Relaxed structures from a DFT study of an N vacancy near the interface of Si3N4 on the polar faces of Al0.25Ga0.75N

They can include metastable forms and reference structures, such as a clean host or a free molecule. Learned potentials proposed many of the starting structures, and made any amorphous part.

A periodic cell (Al20Ga55H21N145Si50, charge -1), relaxed in r2SCAN:
291
Lattice="11.4786 0 0 -0.4415 11.4701 0 -0.3003 -0.2072 23.7841" pbc="T T T"
H 7.809 10.173 0.039
N 10.211 1.242 0.504
N 0.045 6.643 0.518
N 9.24 4.499 0.683
N 3.854 10.95 0.729
N 0.767 3.553 0.849
N 6.097 5.083 0.769
N 10.622 9.689 0.836
N 7.174 2.257 0.88
N 3.858 2.715 0.853
N 8.318 7.399 0.929
N 5.267 8.077 0.919
N 2.073 8.827 0.876
N 1.549 0.451 1.013
N 3.123 5.81 0.954
N 7.691 10.394 1.023
Ga 6.829 0.432 1.178
Ga 8.892 2.633 1.313
Ga 10.155 7.883 1.327
Ga 3.302 0.884 1.446
Al 0.392 1.735 1.397
Ga 5.717 3.246 1.428
Ga 10.994 4.93 1.403
Ga 7.851 5.602 1.445
Al 4.78 6.31 1.449
Ga 1.785 7.024 1.379
Al 0.885 10.194 1.427
Al 9.385 11.007 1.395
Ga 2.612 4.101 1.462
Ga 7.007 8.683 1.55
Ga 3.861 9.308 1.494
N 6.597 0.243 3.237
N 0.383 1.803 3.312
N 8.865 2.558 3.313
N 10.993 4.882 3.32
N 10.127 7.867 3.296
N 0.895 10.091 3.348
N 9.299 10.98 3.293
N 3.503 0.983 3.398
N 5.675 3.352 3.38
N 2.599 4.079 3.413
N 7.847 5.572 3.374
N 4.847 6.353 3.376
N 1.755 7.121 3.386
N 3.918 9.323 3.437
N 6.972 8.645 3.459
Ga 1.707 0.467 3.918
Ga 7.035 2.03 3.872
Al 3.067 5.849 3.925
Ga 7.482 10.482 3.931
Ga 4.408 11.172 3.931
Ga 10.143 1.278 3.996
Ga 3.921 2.769 3.989
Ga 0.831 3.557 3.982
Ga 9.234 4.331 3.975
Al 6.108 5.082 3.978
Ga -0.01 6.638 4.001
Ga 8.352 7.374 3.97
Al 5.24 8.103 4.01
Al 2.168 8.87 4.002
Ga 10.589 9.665 3.951
N 1.71 0.476 5.902
N 10.124 1.249 5.939
N 7.01 1.974 5.876
N 3.912 2.77 5.936
N 0.795 3.568 5.939
N 9.273 4.329 5.923
N 6.127 5.064 5.865
N 3.018 5.861 5.856
N 8.356 7.381 5.913
N 5.215 8.143 5.894
N 2.182 8.866 5.907
N 10.558 9.664 5.901
N 7.444 10.48 5.903
N 4.404 11.149 5.935
N -0.014 6.577 5.955
Al 6.566 0.233 6.504
Ga 3.484 0.97 6.533
Ga 8.772 2.519 6.507
Ga 5.692 3.27 6.514
Ga 2.591 4.068 6.525
Al 11.001 4.822 6.534
Ga 7.889 5.582 6.499
Ga 4.792 6.338 6.514
Al 1.74 7.112 6.492
Ga 10.13 7.889 6.536
Ga 6.996 8.67 6.487
Al 3.919 9.393 6.493
Ga 9.226 10.93 6.54
Ga 0.414 1.757 6.57
Ga 0.853 10.162 6.551
N 6.548 0.227 8.419
N 11.002 4.802 8.429
N 7.834 5.568 8.436
N 1.735 7.106 8.384
N 6.955 8.639 8.439
N 3.934 9.345 8.395
N 3.436 1.01 8.512
N 0.431 1.712 8.543
N 8.763 2.514 8.455
N 5.643 3.294 8.482
N 2.622 4.017 8.489
N 4.836 6.326 8.476
N 10.114 7.922 8.479
N 0.857 10.203 8.528
N 9.221 10.923 8.496
Ga 9.205 4.322 9.024
Al 6.113 5.041 9.041
Ga -0.031 6.615 9.026
Ga 8.32 7.374 9.01
Al 5.23 8.103 9.013
Ga 4.321 11.146 9.046
Ga 10.095 1.245 9.101
Ga 6.986 2.006 9.082
Al 3.91 2.763 9.089
Ga 0.852 3.528 9.134
Ga 3.03 5.824 9.086
Ga 2.168 8.87 9.099
Ga 7.434 10.419 9.072
Al 1.734 0.464 9.163
Ga 10.568 9.704 9.187
N 9.19 4.314 10.948
N 6.126 5.005 10.936
N -0.023 6.646 10.947
N 8.341 7.387 10.919
N 5.208 8.09 10.903
N 10.067 1.298 11.049
N 3.903 2.769 10.994
N 2.961 5.844 11.034
N 7.429 10.413 11.037
N 4.263 11.052 10.991
N 1.696 0.461 11.094
N 7.035 1.98 11.057
N 0.815 3.498 11.133
N 2.18 8.808 11.069
N 10.558 9.76 11.209
Ga 10.962 4.869 11.519
Ga 4.78 6.274 11.546
Ga 6.464 0.166 11.581
Al 0.351 1.708 11.645
Al 8.781 2.579 11.568
Ga 5.67 3.234 11.625
Ga 7.857 5.624 11.569
Ga 10.094 7.907 11.599
Ga 6.977 8.6 11.554
Al 3.927 9.271 11.593
Ga 3.485 0.974 11.695
Al 1.663 7.074 11.664
Ga 2.598 4.059 11.775
Ga 9.126 11.028 11.751
Ga 0.945 10.12 11.855
H 0.22 1.499 13.22
H 3.77 1.138 13.285
N 6.07 -0.02 13.408
N 8.92 2.937 13.376
N 10.772 5.192 13.443
N 4.984 6.1 13.447
N 6.958 8.274 13.438
N 8.054 5.765 13.486
N 1.369 7.148 13.532
N 9.971 7.812 13.491
N 4.042 8.688 13.537
N 5.552 3.137 13.715
N 2.927 4.262 13.653
N 8.993 -0.01 13.794
N 1.559 9.833 13.793
H 6.521 3.381 13.95
H -0.041 4.525 13.866
Si 9.124 4.558 13.922
H 4.246 9.62 13.935
Si 8.371 7.408 13.997
Si 5.468 7.609 14.032
Si -0.236 6.83 14.105
Si 4.529 4.645 14.204
H 0.408 2.635 14.278
Si 2.365 8.337 14.29
H 9.295 10.97 14.349
Si 5.553 1.319 14.42
Si 6.928 11.172 14.479
Si 8.8 1.712 14.553
N 0.515 3.373 14.988
N 7.219 1.374 15.126
Si 2.14 3.874 15.111
Si 0.857 10.6 15.079
N 1.487 0.798 15.37
N 10.631 10.639 15.506
N 9.168 4.306 15.589
N 3.333 2.712 15.702
N 5.665 7.638 15.742
N 8.43 7.838 15.704
N 4.621 0.441 15.756
N 10.055 1.819 15.757
N 6.563 10.166 15.785
N 4.673 4.811 15.937
N -0.42 6.758 15.852
Si 10.578 3.435 16.014
N 2.786 8.012 15.967
Si -0.141 0.792 16.129
Si 2.986 1.152 16.143
H 9.008 5.093 16.203
N 1.913 5.223 16.241
Si 7.006 8.575 16.294
Si 9.77 7.552 16.734
Si 4.344 7.898 16.734
N 1.246 9.998 16.698
Si 4.504 3.319 16.829
Si 5.228 10.843 16.768
H 6.391 2.04 16.922
Si 0.454 5.712 16.992
Si 3.405 5.36 17.051
Si -0.399 10.175 17.126
Si 2.462 9.119 17.384
N 4.203 9.55 17.356
N 11.033 4.172 17.459
N 5.666 2.352 17.575
H 6.771 6.015 17.678
N -0.181 0.291 17.845
N 2.577 1.313 17.799
N 10.255 8.892 17.752
N 9.356 6.408 17.93
N 4.028 6.668 17.933
N 6.79 0.102 18.036
N 3.459 3.966 18.05
N 7.035 8.75 18.008
H 2.03 0.57 18.208
N 0.547 6.693 18.42
H 8.708 2.099 18.532
Si 7.884 5.968 18.639
Si 7.318 10.344 18.738
Si 2.653 2.691 18.811
Si 10.025 3.853 18.904
Si 5.867 1.279 19.015
N 9.615 2.173 18.986
N 2.046 8.768 19.058
N 8.322 4.406 19.188
Si 10.52 6.478 19.223
Si 10.339 0.651 19.285
N 8.928 10.65 19.342
Si 10.064 9.272 19.447
Si 6.441 8.103 19.575
Si 4.237 6.246 19.66
Si 1.568 7.228 19.736
N 4.931 -0.078 19.825
N 1.276 2.989 19.833
N 10.892 4.941 19.927
N 3.801 2.268 19.998
N 5.396 4.879 20.008
N 2.524 5.822 20.093
N 7.454 6.844 20.089
N 4.833 7.889 20.12
N 6.381 2.463 20.236
N 9.854 7.759 20.151
N 6.569 9.738 20.17
Si 7.091 4.031 20.305
N -0.042 9.888 20.297
N 2.146 0.277 20.423
Si 1.736 9.989 20.353
Si 1.093 4.622 20.46
Si 4.874 3.355 20.629
Si 4.711 9.761 20.62
Si 3.769 0.717 20.73
Si 1.112 1.554 20.939
H -0.384 10.653 20.89
N 10.962 0.905 21.014
Si 8.655 7.36 21.312
H 0.145 8.221 21.315
N 0.68 7.354 21.362
Si 7.16 10.059 21.787
N 8.329 0.248 22.05
N 7.347 4.326 22.037
N 0.757 4.821 22.172
N 9.537 6.037 22.196
N 8.133 8.721 22.163
N 5.39 10.075 22.237
N 4.504 3.649 22.282
H 7.544 0.806 22.414
N 4.134 0.925 22.369
Si 9.782 1.242 22.404
N 1.671 2.281 22.411
N 10.099 3.028 22.389
H 5.464 6.138 22.367
Si -0.172 6.244 22.486
Si 8.963 4.415 22.692
Si 5.763 4.761 22.806
Si 3.436 2.396 22.921
Si 0.371 3.344 22.909
Si 4.625 11.222 23.299
H 1.881 8.668 23.644
H 10.277 9.493 23.598
H 7.95 7.347 23.702
H 4.992 7.96 23.684

A periodic cell (Al20Ga55H21N145Si50, net moment 1 μB), relaxed in r2SCAN:
291
Lattice="11.4786 0 0 -0.4415 11.4701 0 -0.3003 -0.2072 23.7841" pbc="T T T"
H 7.272 10.375 0.035
N 10.234 1.217 0.481
N 0.06 6.641 0.528
N 9.194 4.419 0.679
N 7.025 1.989 0.787
N 3.855 2.719 0.849
N 0.776 3.536 0.841
N 6.101 5.026 0.762
N 2.16 8.916 0.835
N 10.596 9.692 0.821
N 4.384 11.107 0.83
N 3.123 5.815 0.934
N 8.326 7.379 0.909
N 5.273 8.05 0.908
N 1.673 0.43 0.961
N 7.517 10.438 1.018
Ga 8.774 2.509 1.246
Ga 10.162 7.87 1.325
Al 9.289 10.982 1.319
Al 0.438 1.691 1.36
Ga 5.715 3.19 1.404
Ga 10.972 4.885 1.397
Ga 7.85 5.58 1.437
Al 4.783 6.278 1.446
Ga 1.815 7.064 1.359
Al 0.871 10.2 1.412
Ga 6.595 0.294 1.466
Ga 3.401 0.892 1.451
Ga 2.603 4.11 1.458
Ga 7.017 8.65 1.535
Ga 3.936 9.347 1.494
N 9.256 10.948 3.238
N 0.38 1.766 3.274
N 8.812 2.525 3.256
N 10.983 4.856 3.308
N 10.121 7.851 3.285
N 0.883 10.083 3.323
N 6.56 0.219 3.401
N 3.515 0.961 3.395
N 5.683 3.327 3.359
N 2.596 4.066 3.404
N 7.841 5.555 3.361
N 4.842 6.336 3.367
N 1.754 7.121 3.36
N 6.969 8.622 3.445
N 3.918 9.328 3.421
Ga 1.705 0.453 3.919
Ga 10.12 1.252 3.945
Ga 7.021 2.027 3.945
Ga 9.22 4.297 3.948
Al 3.058 5.839 3.921
Ga 10.57 9.656 3.929
Ga 3.921 2.762 3.99
Ga 0.823 3.528 3.965
Al 6.104 5.065 3.971
Ga -0.014 6.619 3.985
Ga 8.35 7.35 3.971
Al 5.236 8.086 4.009
Al 2.157 8.863 3.992
Ga 7.485 10.439 3.975
Ga 4.368 11.15 4.038
N 3.009 5.851 5.846
N 1.705 0.466 5.892
N 10.11 1.234 5.896
N 7.001 1.966 5.91
N 3.907 2.757 5.931
N 0.787 3.551 5.918
N 9.264 4.307 5.898
N 6.117 5.049 5.855
N -0.019 6.564 5.936
N 8.348 7.365 5.907
N 5.205 8.135 5.889
N 2.176 8.857 5.894
N 10.55 9.656 5.88
N 7.438 10.459 5.925
N 4.382 11.134 5.988
Al 6.56 0.218 6.531
Ga 8.775 2.506 6.514
Ga 5.679 3.266 6.535
Ga 2.58 4.058 6.521
Al 10.993 4.808 6.518
Ga 7.884 5.563 6.493
Ga 4.784 6.326 6.514
Al 1.731 7.101 6.489
Ga 10.124 7.879 6.528
Ga 6.989 8.647 6.503
Al 3.905 9.37 6.521
Ga 0.844 10.15 6.547
Ga 9.225 10.921 6.543
Ga 3.465 0.969 6.562
Ga 0.397 1.744 6.557
N 6.541 0.218 8.434
N 10.996 4.794 8.413
N 7.829 5.556 8.428
N 1.729 7.099 8.377
N 6.948 8.628 8.445
N 3.925 9.331 8.409
N 3.426 1.005 8.524
N 0.422 1.703 8.528
N 8.762 2.504 8.455
N 5.634 3.287 8.491
N 2.615 4.01 8.481
N 4.83 6.318 8.472
N 10.109 7.914 8.469
N 0.85 10.195 8.52
N 9.217 10.917 8.494
Ga 9.202 4.315 9.022
Al 6.108 5.035 9.046
Ga -0.037 6.606 9.023
Ga 8.317 7.362 9.011
Al 5.223 8.093 9.025
Ga 10.092 1.237 9.109
Ga 6.982 2 9.09
Al 3.901 2.76 9.101
Ga 0.845 3.52 9.129
Ga 3.023 5.817 9.086
Ga 2.157 8.86 9.108
Ga 7.431 10.41 9.081
Ga 4.312 11.136 9.062
Al 1.722 0.456 9.167
Ga 10.563 9.695 9.188
N 9.188 4.312 10.943
N 6.122 5.002 10.938
N -0.026 6.643 10.944
N 8.336 7.382 10.919
N 5.202 8.088 10.911
N 3.898 2.767 11.001
N 2.959 5.842 11.033
N 7.426 10.411 11.041
N 4.257 11.049 11.002
N 1.685 0.455 11.093
N 10.065 1.295 11.052
N 7.032 1.979 11.06
N 0.814 3.496 11.127
N 2.173 8.805 11.074
N 10.553 9.755 11.207
Ga 10.959 4.865 11.517
Ga 6.459 0.165 11.588
Al 8.779 2.578 11.569
Ga 5.665 3.231 11.629
Ga 7.854 5.619 11.57
Ga 4.777 6.273 11.551
Ga 10.089 7.902 11.599
Ga 6.973 8.597 11.556
Al 3.92 9.268 11.601
Ga 3.473 0.97 11.707
Al 0.348 1.708 11.65
Al 1.661 7.07 11.668
Ga 2.598 4.059 11.78
Ga 9.123 11.025 11.756
Ga 0.938 10.116 11.861
H 0.222 1.517 13.228
H 3.726 1.133 13.285
N 6.077 0.001 13.417
N 8.918 2.943 13.374
N 10.771 5.195 13.439
N 4.991 6.11 13.449
N 6.954 8.283 13.442
N 8.05 5.764 13.485
N 1.372 7.145 13.538
N 9.966 7.812 13.493
N 4.036 8.691 13.549
N 5.56 3.145 13.726
N 2.937 4.279 13.655
N 8.999 -0.006 13.796
N 1.561 9.826 13.802
H 6.532 3.395 13.945
H -0.037 4.531 13.862
Si 9.125 4.562 13.923
H 4.235 9.626 13.945
Si 8.363 7.407 13.994
Si 5.463 7.621 14.038
Si -0.236 6.832 14.1
Si 4.538 4.661 14.21
H 0.431 2.662 14.279
Si 2.361 8.335 14.308
H 9.305 10.976 14.348
Si 5.585 1.341 14.436
Si 6.937 11.179 14.486
Si 8.814 1.72 14.552
N 0.536 3.394 14.996
N 7.238 1.383 15.14
Si 2.158 3.902 15.118
Si 0.871 10.6 15.088
N 1.511 0.801 15.36
N 10.643 10.658 15.489
N 9.18 4.317 15.591
N 10.075 1.839 15.743
N 3.348 2.741 15.709
N 8.413 7.828 15.702
N 4.631 0.468 15.752
N -0.409 6.768 15.848
N 5.651 7.658 15.75
N 6.565 10.179 15.798
N 4.689 4.844 15.945
Si 10.595 3.455 16.013
N 2.777 8.027 15.998
Si -0.122 0.811 16.104
Si 3.003 1.176 16.127
H 9.013 5.105 16.203
N 1.943 5.248 16.253
Si 6.998 8.582 16.298
Si 9.765 7.548 16.709
Si 4.338 7.929 16.749
N 1.231 9.998 16.725
Si 4.526 3.35 16.826
Si 5.218 10.865 16.767
H 6.416 2.07 16.942
Si 0.485 5.743 16.989
Si 3.431 5.393 17.071
Si -0.419 10.192 17.112
Si 2.464 9.157 17.431
N 4.193 9.58 17.367
N 11.06 4.197 17.457
N 5.681 2.386 17.578
H 6.786 6.032 17.703
N 10.208 8.908 17.707
N -0.173 0.315 17.82
N 2.581 1.32 17.782
N 9.375 6.406 17.918
N 6.736 0.124 18.042
N 4.046 6.705 17.972
N 7.016 8.766 18.019
N 3.487 3.991 18.063
H 1.986 0.598 18.162
N 0.59 6.745 18.417
H 8.689 2.142 18.595
Si 7.91 5.983 18.651
Si 7.277 10.378 18.721
Si 2.691 2.695 18.788
Si 10.05 3.875 18.894
Si 5.817 1.307 19.028
N 9.632 2.201 18.969
Si 10.341 0.668 19.242
N 8.35 4.426 19.209
Si 10.559 6.487 19.195
N 2.068 8.844 19.171
N 8.884 10.696 19.277
Si 9.956 9.274 19.379
Si 6.473 8.12 19.598
Si 4.259 6.286 19.703
Si 1.581 7.268 19.778
N 4.974 -0.14 19.897
N 3.901 2.203 19.91
N 1.359 3.007 19.853
N 10.941 4.957 19.915
N 5.408 4.892 20.032
N 2.545 5.864 20.127
N 7.483 6.859 20.108
N 9.88 7.753 20.113
N 6.409 2.471 20.242
N 4.876 7.93 20.203
N 6.659 9.745 20.213
N -0.222 9.974 20.206
Si 7.109 4.038 20.307
N 2.139 0.262 20.406
Si 1.477 10 20.398
Si 1.137 4.645 20.463
Si 4.896 3.347 20.612
Si 3.765 0.676 20.695
Si 4.891 9.789 20.788
H -0.568 10.714 20.831
Si 1.132 1.571 20.926
N 10.986 0.948 20.985
Si 8.721 7.357 21.304
H 0.087 8.208 21.333
N 0.663 7.371 21.384
Si 7.396 10.103 21.781
N 8.441 0.302 22.003
N 7.351 4.318 22.042
N 0.792 4.833 22.177
N 9.558 6.02 22.202
N 8.324 8.751 22.163
N 4.494 3.622 22.262
H 7.625 0.801 22.373
N 4.077 0.907 22.36
Si 9.849 1.279 22.375
N 1.675 2.28 22.41
N 10.132 3.051 22.384
H 5.452 6.124 22.39
N 5.722 10.178 22.371
Si -0.157 6.239 22.494
Si 8.967 4.405 22.689
Si 5.76 4.738 22.794
Si 3.425 2.389 22.921
Si 0.391 3.36 22.902
Si 4.196 10.815 22.86
H 1.922 8.717 23.595
H 10.238 9.46 23.581
H 7.976 7.325 23.682
H 4.997 7.899 23.672

A periodic cell (Al20Ga55H21N145Si50, charge -2, net moment 1 μB), relaxed in r2SCAN:
291
Lattice="11.4786 0 0 -0.4415 11.4701 0 -0.3003 -0.2072 23.7841" pbc="T T T"
H 7.276 10.403 0.034
N 10.23 1.241 0.514
N 0.068 6.661 0.517
N 9.19 4.452 0.686
N 7.028 2.008 0.791
N 6.1 5.04 0.756
N 2.161 8.936 0.829
N 10.598 9.715 0.822
N 4.391 11.117 0.826
N 3.871 2.734 0.859
N 0.774 3.553 0.859
N 3.125 5.826 0.938
N 8.324 7.401 0.896
N 5.272 8.061 0.903
N 1.676 0.453 0.989
N 7.522 10.456 1.019
Ga 8.778 2.529 1.254
Ga 1.817 7.081 1.347
Ga 10.167 7.887 1.313
Al 9.29 11.003 1.326
Al 0.437 1.71 1.376
Ga 5.722 3.205 1.411
Ga 10.97 4.91 1.401
Ga 7.847 5.604 1.438
Al 4.785 6.29 1.443
Al 0.872 10.217 1.408
Ga 6.598 0.311 1.463
Ga 3.411 0.904 1.451
Ga 2.603 4.119 1.46
Ga 7.016 8.67 1.527
Ga 3.935 9.362 1.488
N 9.256 10.959 3.242
N 0.378 1.778 3.287
N 8.808 2.54 3.263
N 10.981 4.868 3.314
N 10.119 7.862 3.278
N 0.883 10.09 3.322
N 6.559 0.23 3.401
N 3.519 0.971 3.398
N 5.682 3.34 3.365
N 2.596 4.076 3.407
N 7.834 5.571 3.361
N 4.841 6.347 3.366
N 1.756 7.132 3.354
N 6.965 8.634 3.439
N 3.918 9.337 3.418
Ga 1.705 0.461 3.912
Ga 10.116 1.265 3.948
Ga 7.022 2.038 3.949
Al 3.057 5.849 3.917
Ga 10.569 9.665 3.927
Ga 3.921 2.771 3.991
Ga 0.82 3.541 3.969
Ga 9.217 4.311 3.951
Al 6.103 5.076 3.973
Ga -0.016 6.631 3.979
Ga 8.349 7.364 3.967
Al 5.235 8.096 4.005
Al 2.157 8.871 3.988
Ga 7.485 10.45 3.974
Ga 4.37 11.158 4.037
N 3.007 5.856 5.843
N 1.705 0.469 5.89
N 10.107 1.237 5.9
N 6.995 1.969 5.916
N 3.904 2.762 5.933
N 0.785 3.556 5.924
N 9.26 4.313 5.904
N 6.113 5.054 5.857
N -0.019 6.568 5.934
N 8.343 7.37 5.906
N 5.202 8.14 5.886
N 2.176 8.859 5.891
N 10.548 9.659 5.88
N 7.433 10.464 5.927
N 4.38 11.136 5.989
Al 6.556 0.22 6.532
Ga 8.771 2.509 6.514
Ga 5.676 3.27 6.535
Ga 2.577 4.062 6.52
Al 10.991 4.813 6.517
Ga 7.881 5.569 6.494
Ga 4.781 6.331 6.511
Al 1.728 7.104 6.484
Ga 10.121 7.881 6.525
Ga 6.986 8.652 6.502
Al 3.902 9.373 6.517
Ga 0.841 10.155 6.545
Ga 9.223 10.924 6.543
Ga 3.462 0.972 6.56
Ga 0.395 1.745 6.556
N 6.533 0.216 8.435
N 10.991 4.792 8.413
N 7.82 5.555 8.431
N 1.723 7.095 8.373
N 6.941 8.626 8.447
N 3.922 9.329 8.406
N 3.422 1.004 8.526
N 0.418 1.7 8.53
N 8.755 2.502 8.457
N 5.626 3.287 8.493
N 2.611 4.009 8.483
N 4.824 6.318 8.472
N 10.102 7.91 8.467
N 0.848 10.194 8.52
N 9.211 10.913 8.496
Ga 9.196 4.312 9.016
Al 6.101 5.034 9.045
Ga -0.044 6.604 9.019
Ga 8.312 7.361 9.009
Al 5.218 8.091 9.024
Ga 10.086 1.233 9.107
Ga 6.975 1.997 9.087
Al 3.895 2.758 9.101
Ga 0.84 3.517 9.126
Ga 3.017 5.816 9.084
Ga 2.151 8.856 9.102
Ga 7.426 10.408 9.082
Ga 4.307 11.133 9.061
Al 1.717 0.455 9.166
Ga 10.559 9.689 9.189
N 9.18 4.303 10.938
N 6.113 4.996 10.935
N -0.034 6.633 10.943
N 8.329 7.373 10.919
N 5.195 8.081 10.908
N 3.891 2.761 11
N 2.951 5.835 11.032
N 7.417 10.403 11.043
N 4.247 11.04 11.002
N 1.679 0.451 11.092
N 10.056 1.287 11.053
N 7.021 1.971 11.059
N 0.809 3.489 11.124
N 2.171 8.791 11.064
N 10.55 9.745 11.21
Ga 10.951 4.854 11.51
Ga 4.77 6.266 11.547
Ga 6.451 0.156 11.59
Al 0.339 1.701 11.644
Al 8.768 2.569 11.562
Ga 5.658 3.225 11.628
Ga 7.847 5.607 11.564
Ga 10.082 7.896 11.6
Ga 6.966 8.589 11.555
Al 3.911 9.258 11.601
Ga 3.466 0.964 11.706
Al 1.651 7.062 11.663
Ga 2.589 4.052 11.777
Ga 9.118 11.014 11.762
Ga 0.936 10.105 11.853
H 0.213 1.535 13.222
H 3.725 1.135 13.284
N 6.061 -0.012 13.418
N 8.89 2.933 13.365
N 10.758 5.172 13.431
N 4.982 6.096 13.443
N 6.943 8.261 13.438
N 8.035 5.74 13.481
N 1.357 7.131 13.531
N 9.95 7.784 13.494
N 4.033 8.669 13.542
N 5.548 3.137 13.724
N 2.926 4.27 13.652
N 8.973 -0.013 13.799
N 1.594 9.809 13.769
H 6.52 3.385 13.943
H -0.051 4.51 13.859
Si 9.113 4.542 13.922
H 4.225 9.604 13.941
Si 8.345 7.38 13.989
Si 5.452 7.605 14.037
Si -0.247 6.805 14.095
Si 4.527 4.651 14.208
H 0.421 2.663 14.268
Si 2.358 8.311 14.308
H 9.296 10.971 14.336
Si 5.566 1.331 14.435
Si 8.793 1.708 14.543
Si 6.918 11.171 14.494
N 0.528 3.385 14.994
Si 0.897 10.59 15.042
N 7.219 1.376 15.136
Si 2.15 3.892 15.117
N 1.524 0.79 15.317
N 10.661 10.644 15.388
N 9.175 4.298 15.591
N 4.607 0.457 15.74
N 10.073 1.826 15.699
N 3.342 2.736 15.703
N 5.626 7.647 15.747
N 8.378 7.776 15.699
N -0.424 6.721 15.837
N 6.54 10.161 15.797
N 4.68 4.839 15.939
Si -0.124 0.792 16.038
Si 10.586 3.431 16.019
N 2.76 7.991 15.988
Si 2.991 1.171 16.118
H 8.989 5.073 16.21
N 1.939 5.231 16.249
Si 6.974 8.56 16.298
Si 9.746 7.501 16.684
Si 4.307 7.923 16.745
N 1.224 9.956 16.669
Si 4.52 3.346 16.82
Si 5.175 10.851 16.76
H 6.438 2.094 16.965
Si 0.485 5.718 16.994
Si -0.428 10.171 17.016
Si 3.424 5.385 17.073
N 4.154 9.567 17.359
N 11.072 4.158 17.463
Si 2.423 9.142 17.471
N 5.679 2.401 17.575
N 10.172 8.899 17.606
N -0.165 0.288 17.71
H 6.827 5.97 17.739
N 2.563 1.315 17.771
N 9.399 6.394 17.936
N 6.646 0.114 18.023
N 4.046 6.695 17.969
N 6.983 8.751 18.014
N 3.48 3.978 18.059
H 1.986 0.584 18.164
N 0.618 6.749 18.392
Si 7.955 5.937 18.684
Si 7.203 10.386 18.695
Si 2.699 2.677 18.797
Si 10.123 3.807 18.93
Si 5.755 1.314 19.031
N 9.809 2.118 19.052
Si 10.603 6.504 19.196
N 2.005 8.882 19.207
Si 9.862 9.286 19.244
N 8.802 10.701 19.177
Si 10.518 0.486 19.278
N 8.409 4.381 19.254
H 8.851 2.054 19.392
Si 6.486 8.106 19.606
Si 4.27 6.272 19.699
Si 1.599 7.285 19.784
N 4.966 -0.167 19.921
N 3.975 2.163 19.856
N 1.414 3.01 19.905
N 10.991 4.971 19.907
N -0.405 10.315 19.907
N 5.433 4.876 20.024
N 2.567 5.856 20.108
N 7.542 6.869 20.11
N 9.954 7.825 20.093
N 6.44 2.451 20.247
N 4.895 7.894 20.214
N 6.647 9.739 20.212
Si 7.134 4.019 20.32
N 2.125 0.301 20.394
Si 1.178 4.654 20.48
Si 4.923 3.331 20.609
Si 1.296 10.036 20.551
Si 3.749 0.652 20.698
Si 4.894 9.783 20.819
H 10.691 10.414 20.855
Si 1.144 1.571 21.001
N 11.032 0.953 21.157
Si 8.783 7.404 21.287
N 0.719 7.32 21.392
H 0.57 8.341 21.56
Si 7.416 10.135 21.769
N 8.458 0.33 22.009
N 7.359 4.324 22.05
N 8.371 8.797 22.137
N 0.805 4.833 22.187
N 9.576 6.046 22.186
H 7.629 0.83 22.345
N 4.506 3.618 22.251
N 4.079 0.911 22.361
Si 9.876 1.295 22.419
N 10.129 3.086 22.418
H 5.448 6.124 22.376
N 5.762 10.195 22.389
N 1.708 2.309 22.459
Si -0.137 6.25 22.483
Si 8.977 4.434 22.695
Si 5.765 4.744 22.787
Si 4.209 10.809 22.85
Si 3.439 2.394 22.933
Si 0.396 3.372 22.919
H 1.915 8.769 23.587
H 10.254 9.492 23.58
H 7.973 7.334 23.667
H 4.993 7.912 23.667
